Relaxed surfaces of Co2VAl (Fm-3m)

Miller indices refer to the conventional cell with roughly a = 5.7 Å. A slab's termination, or an adsorbate's site, needn't be the most stable one. Unless it was free, the lattice is the bulk crystal's, which may come from another functional.

A (110) slab with H added as an adsorbate (Al10Co20HV10, net moment 12.4 μB), relaxed in r2SCAN with the first 24 atoms held:
41
Lattice="4.0444 5.7197 0 -4.0444 5.7197 0 0 0 22.6489" pbc="T T F"
Al 0 2.86 5.921
Al 0 8.58 5.921
V 0 0 6.079
Co -2.022 4.304 6.147
Co 2.022 4.304 6.147
V 0 5.72 6.079
Co -2.022 7.135 6.147
Co 2.022 7.135 6.147
Co 0 1.434 8.044
V -2.022 2.86 7.994
V 2.022 2.86 7.994
Co 0 4.286 8.044
Co 0 7.153 8.044
Co 0 10.006 8.044
Al -2.022 5.72 8.091
Al 2.022 5.72 8.091
V 0 0 10.074
Al 0 2.86 10.074
Co -2.022 4.286 10.074
Co 2.022 4.286 10.074
V 0 5.72 10.074
Co -2.022 7.154 10.074
Co 2.022 7.154 10.074
Al 0 8.58 10.074
Al -2.022 5.72 12.042
Co 0.003 1.429 12.115
Co -0.009 4.287 12.115
Al 2.019 5.72 12.059
Co -0.009 7.152 12.115
Co 0.003 10.011 12.115
V 2.022 2.862 12.153
V 2.022 8.578 12.153
Co -2.026 4.313 13.998
Co 2.02 4.317 14.012
Co -2.026 7.126 13.998
Co 2.02 7.122 14.012
V 0.009 5.72 14.088
V 4.035 5.72 14.083
Al -0.005 2.859 14.22
Al -0.005 8.581 14.22
H -2.284 5.72 14.985

A (110) slab with OH added as an adsorbate (Al10Co20HOV10, net moment 13.2 μB), relaxed in r2SCAN with the first 24 atoms held:
42
Lattice="4.0444 5.7197 0 -4.0444 5.7197 0 0 0 22.6489" pbc="T T F"
Al 0 2.86 5.921
Al 0 8.58 5.921
V 0 0 6.079
Co -2.022 4.304 6.147
Co 2.022 4.304 6.147
V 0 5.72 6.079
Co -2.022 7.135 6.147
Co 2.022 7.135 6.147
Co 0 1.434 8.044
V -2.022 2.86 7.994
V 2.022 2.86 7.994
Co 0 4.286 8.044
Co 0 7.153 8.044
Co 0 10.006 8.044
Al -2.022 5.72 8.091
Al 2.022 5.72 8.091
V 0 0 10.074
Al 0 2.86 10.074
Co -2.022 4.286 10.074
Co 2.022 4.286 10.074
V 0 5.72 10.074
Co -2.022 7.154 10.074
Co 2.022 7.154 10.074
Al 0 8.58 10.074
Al -2.023 5.72 12.041
Co 0.01 1.415 12.125
V 2.022 2.885 12.13
Co -0.012 4.305 12.125
Al 2.022 5.72 12.078
Co -0.012 7.135 12.125
V 2.022 8.555 12.13
Co 0.01 10.024 12.125
Co -2.023 4.158 13.925
Co -2.023 7.281 13.925
Co 2.021 4.371 14.058
Co 2.021 7.069 14.058
Al -0.001 2.86 14.184
V -3.967 5.72 14.153
V -0.079 5.72 14.152
Al -0.001 8.58 14.184
O -2.022 5.72 15.255
H -2.022 5.72 16.219

A (110) slab with OH added as an adsorbate (Al10Co20HOV10, net moment 13 μB), relaxed in r2SCAN with the first 24 atoms held:
42
Lattice="4.0444 5.7197 0 -4.0444 5.7197 0 0 0 22.6489" pbc="T T F"
Al 0 2.86 5.921
Al 0 8.58 5.921
V 0 0 6.079
Co -2.022 4.304 6.147
Co 2.022 4.304 6.147
V 0 5.72 6.079
Co -2.022 7.135 6.147
Co 2.022 7.135 6.147
Co 0 1.434 8.044
V -2.022 2.86 7.994
V 2.022 2.86 7.994
Co 0 4.286 8.044
Co 0 7.153 8.044
Co 0 10.006 8.044
Al -2.022 5.72 8.091
Al 2.022 5.72 8.091
V 0 0 10.074
Al 0 2.86 10.074
Co -2.022 4.286 10.074
Co 2.022 4.286 10.074
V 0 5.72 10.074
Co -2.022 7.154 10.074
Co 2.022 7.154 10.074
Al 0 8.58 10.074
Co 0.001 4.294 12.083
Al -2.026 5.737 12.052
Al 2.032 5.738 12.064
Co 0.005 7.168 12.089
Co 0.005 10.017 12.096
Co 0.002 1.443 12.156
V -2.022 2.86 12.153
V -2.02 8.578 12.152
Co -2.05 4.347 13.967
Co 2.054 4.31 13.968
Co -1.96 7.134 14.032
V 0.004 5.68 14.05
Co 2.008 7.131 14.062
V -0.002 11.328 14.109
Al 0.003 2.938 14.214
Al 0.018 8.593 14.231
O -0.282 1.443 15.394
H -0.408 1.44 16.349
